Relaxed crystal structures

LiGdSn (P-62m), relaxed in r2SCAN:
{"group": "P-62m", "cell": {"a": 7.422, "c": 4.601}, "sites": [["Gd", "3g", 0.5643, 0, 0.5], ["Li", "3f", 0.2309, 0, 0], ["Sn", "2c", "1/3", "2/3", 0], ["Sn", "1b", 0, 0, 0.5]]}

LiLaGe (P-62m), relaxed in r2SCAN:
{"group": "P-62m", "cell": {"a": 7.478, "c": 4.446}, "sites": [["La", "3g", 0.5834, 0, 0.5], ["Li", "3f", 0.2312, 0, 0], ["Ge", "2c", "1/3", "2/3", 0], ["Ge", "1b", 0, 0, 0.5]]}

Li3La3SnSi2 (P-62m), relaxed in r2SCAN:
{"group": "P-62m", "cell": {"a": 7.556, "c": 4.491}, "sites": [["La", "3g", 0.5646, 0, 0.5], ["Li", "3f", 0.2393, 0, 0], ["Si", "2c", "1/3", "2/3", 0], ["Sn", "1b", 0, 0, 0.5]]}

LiYSn (Pnma), relaxed in r2SCAN:
{"group": "Pnma", "cell": {"a": 7.402, "b": 4.64, "c": 8.111}, "sites": [["Y", "4c", 0.0035, 0.25, 0.7208], ["Li", "4c", 0.1809, 0.25, 0.0791], ["Sn", "4c", 0.2665, 0.25, 0.4107]]}

Li2LaLuSn2 (P-3m1), relaxed in r2SCAN:
{"group": "P-3m1", "cell": {"a": 4.71, "c": 7.625}, "sites": [["Li", "2d", "1/3", "2/3", 0.3133], ["La", "1a", 0, 0, 0], ["Lu", "1b", 0, 0, 0.5], ["Sn", "2d", "1/3", "2/3", 0.7298]]}

LiYSn (P63/mmc), relaxed in r2SCAN:
{"group": "P6_3/mmc", "cell": {"a": 4.678, "c": 7.364}, "sites": [["Li", "2c", "1/3", "2/3", 0.25], ["Y", "2a", 0, 0, 0], ["Sn", "2d", "1/3", "2/3", 0.75]]}
